Relaxed structures: Si/Si0.46875Ge0.53125 on Si0.6875Ge0.3125(001)

Each layer is strained to the substrate's lattice, and an alloy is one quasirandom cell.

Bulk Si0.46875Ge0.53125, strained in its (001) plane (17 Ge and 15 Si atoms), relaxed in r2SCAN+rVV10:
32
Lattice="7.7782 0 0 0 7.7782 0 0 0 11.1412" pbc="T T T"
Ge 3.924 0.012 0.661
Ge 7.743 0.014 0.72
Ge 0.026 3.876 0.72
Ge 3.863 3.879 0.661
Ge 1.96 0.003 2.093
Si 5.815 0.03 2.115
Si 1.961 3.884 2.094
Ge 5.816 3.86 2.116
Si 5.803 1.916 3.503
Ge 1.975 1.974 3.503
Ge 1.975 5.802 3.504
Ge 5.804 5.865 3.504
Si 3.913 1.943 4.894
Ge 7.751 1.944 4.894
Ge 0 5.833 4.93
Si 3.89 5.833 4.926
Si 3.866 0.011 6.246
Si 3.921 3.878 6.246
Si 0.025 0.012 6.299
Si 7.747 3.876 6.299
Si 1.961 0.031 7.634
Ge 5.82 0.026 7.639
Ge 1.959 3.859 7.633
Si 5.819 3.862 7.639
Si 1.974 1.917 9.03
Si 5.804 1.972 9.03
Ge 5.803 5.803 9.031
Ge 1.976 5.864 9.03
Ge 0 1.945 10.39
Si 3.889 1.945 10.392
Si 3.893 5.834 10.44
Ge 7.774 5.834 10.442

A superlattice of the two layers (28 Ge and 68 Si atoms), relaxed in r2SCAN:
96
Lattice="7.7782 0 0 0 7.7782 0 0 0 32.8503" pbc="T T T"
Si 0.002 0.004 0.713
Si 3.888 0.002 0.678
Si 3.9 3.886 0.678
Si 7.768 3.884 0.713
Si 1.953 0.005 2.035
Si 5.826 -0.001 2.035
Si 1.953 3.883 2.026
Si 5.826 3.889 2.045
Si 1.948 1.946 3.378
Si 5.83 1.942 3.379
Si 1.948 5.832 3.369
Si 5.831 5.835 3.379
Si 0 1.944 4.715
Si 3.889 1.944 4.721
Si 0.002 5.834 4.713
Si 3.887 5.833 4.718
Si 0.001 -0.001 6.057
Si 3.888 -0.001 6.06
Si 0 3.889 6.057
Si 3.889 3.89 6.06
Si 1.944 0 7.4
Si 5.834 0 7.399
Si 1.944 3.889 7.4
Si 5.834 3.89 7.399
Si 1.945 1.944 8.741
Si 5.833 1.945 8.741
Si 1.945 5.834 8.741
Si 5.833 5.833 8.741
Si 0 1.945 10.082
Si 3.888 1.945 10.084
Si 0 5.834 10.082
Si 3.889 5.834 10.083
Si 3.89 0 11.426
Si 7.777 0 11.423
Si 0.002 3.89 11.423
Si 3.886 3.89 11.426
Si 5.835 0 12.768
Si 1.942 3.892 12.772
Si 5.835 3.89 12.758
Si 1.942 7.777 12.762
Si 1.94 1.939 14.105
Si 5.838 1.951 14.102
Si 1.939 5.84 14.115
Si 5.838 5.828 14.104
Si 3.89 1.945 15.431
Si 7.777 1.945 15.447
Si 3.895 5.834 15.438
Si 7.772 5.834 15.454
Ge 3.919 0.003 16.823
Ge 7.747 0.004 16.844
Ge 0.019 3.887 16.844
Ge 3.869 3.887 16.823
Si 1.952 3.891 18.237
Ge 1.951 7.775 18.245
Si 5.825 0.023 18.26
Ge 5.825 3.866 18.27
Si 5.807 1.915 19.645
Ge 1.971 1.976 19.643
Ge 1.971 5.801 19.655
Ge 5.807 5.866 19.657
Si 3.913 1.943 21.031
Ge 7.752 1.943 21.038
Ge 0 5.833 21.08
Si 3.89 5.833 21.069
Si 0.025 0.013 22.442
Si 3.865 0.012 22.385
Si 3.922 3.876 22.384
Si 7.747 3.875 22.441
Si 1.961 0.031 23.771
Ge 5.819 0.026 23.776
Ge 1.96 3.858 23.77
Si 5.818 3.861 23.776
Si 1.974 1.917 25.164
Si 5.804 1.972 25.164
Ge 5.803 5.802 25.165
Ge 1.975 5.865 25.166
Ge 0 1.945 26.524
Si 3.889 1.945 26.523
Si 3.893 5.834 26.572
Ge 7.774 5.834 26.578
Ge 3.925 0.013 27.932
Ge 3.861 3.877 27.933
Ge 7.741 0.016 27.996
Ge 0.028 3.875 27.996
Ge 1.962 0.006 29.361
Si 5.813 0.032 29.392
Si 1.964 3.881 29.37
Ge 5.814 3.857 29.385
Si 5.799 1.922 30.781
Ge 1.98 1.969 30.779
Ge 1.98 5.808 30.768
Ge 5.799 5.859 30.769
Si 3.914 1.943 32.18
Ge 7.752 1.943 32.167
Ge 0 5.833 32.183
Si 3.89 5.833 32.194
